Relaxed structures: In0.25Ga0.75As0.75Sb0.25/Al0.5Ga0.5As0.3125Sb0.6875 on InP(001)

Each layer is strained to the substrate's lattice, and an alloy is one quasirandom cell.

A superlattice of the two layers (Al10As26Ga34In4Sb22), relaxed in r2SCAN:
96
Lattice="8.3226 0 0 0 8.3226 0 0 0 35.8372" pbc="T T T"
Ga 4.253 0.083 0.625
Ga 0.013 4.163 0.648
Ga 4.125 4.091 0.676
Ga 8.235 8.321 0.666
As 6.225 4.155 2.014
As 6.201 0.008 2.104
As 2.078 4.152 2.095
Sb 2.124 8.319 2.116
Ga 6.173 2.124 3.443
Ga 6.154 6.195 3.463
Ga 2.157 2.175 3.563
Ga 2.174 6.136 3.585
As 4.199 2.201 4.935
Sb 8.288 2.057 4.976
As 4.2 6.099 5.003
Sb 8.286 6.281 5.024
In 4.238 0.02 6.419
Ga 4.196 4.107 6.53
Ga 8.209 0.042 6.599
In 0.003 4.136 6.75
Sb 2.018 0.074 8.088
As 6.276 0.096 8.093
As 2.236 4.064 8.109
As 6.109 4.066 8.1
Ga 6.223 2.101 9.57
In 6.228 6.229 9.57
Ga 2.109 2.156 9.666
In 2.1 6.147 9.691
As 4.201 2.092 11.03
As 8.29 2.135 11.025
As 4.207 6.221 11.203
As 8.281 6.195 11.203
Ga 4.242 0.033 12.419
Ga 8.23 0.04 12.441
Ga 4.2 4.122 12.508
Ga 8.284 4.123 12.573
Sb 2.102 0.02 13.898
As 6.205 0.021 13.888
As 2.123 4.136 13.892
As 6.199 4.136 13.974
Ga 6.137 2.05 15.337
Ga 2.174 6.141 15.341
Ga 6.149 6.267 15.309
Ga 2.189 2.176 15.376
Sb 0.001 2.063 16.802
As 4.163 2.074 16.843
Sb 0.002 6.248 16.821
As 4.159 6.252 16.811
Ga 4.183 4.172 18.195
Ga 8.284 4.137 18.327
Ga 4.086 8.317 18.29
Al 0.11 0.015 18.431
As 2.117 0.02 19.847
Sb 2.096 4.154 19.793
Sb 6.224 0.017 19.881
Sb 6.211 4.136 19.863
Ga 2.032 6.318 21.278
Ga 2.107 2.021 21.35
Ga 6.323 6.22 21.407
Al 6.221 2.094 21.518
As 0.05 2.088 22.803
As 0.055 6.236 22.792
Sb 4.135 6.242 22.844
As 4.115 2.103 22.851
Al 0.11 4.162 24.229
Al 0.026 8.32 24.156
Al 4.147 0.115 24.281
Ga 4.051 4.089 24.349
Sb 2.054 0.002 25.828
Sb 6.277 0.018 25.794
As 2.048 4.15 25.794
Sb 6.259 4.145 25.803
Al 2.067 2.194 27.298
Ga 2.079 6.133 27.296
Al 6.252 2.067 27.429
Al 6.236 6.256 27.396
Sb 0.048 2.074 28.954
Sb 4.112 2.082 28.974
Sb 0.041 6.247 28.951
Sb 4.113 6.244 28.965
Ga 0.009 4.149 30.494
Al 0.133 0.015 30.585
Ga 4.149 4.167 30.55
Ga 4.032 8.321 30.604
As 2.057 0.029 32.126
Sb 6.252 0.021 32.061
Sb 6.27 4.136 32.068
Sb 2.047 4.159 32.109
Ga 6.355 6.233 33.594
Ga 1.971 6.343 33.573
Ga 2.065 2.01 33.653
Al 6.247 2.084 33.714
As 4.153 2.087 35.05
Sb 4.164 6.245 35.014
As 8.321 2.064 35.095
As 8.318 6.263 35.08
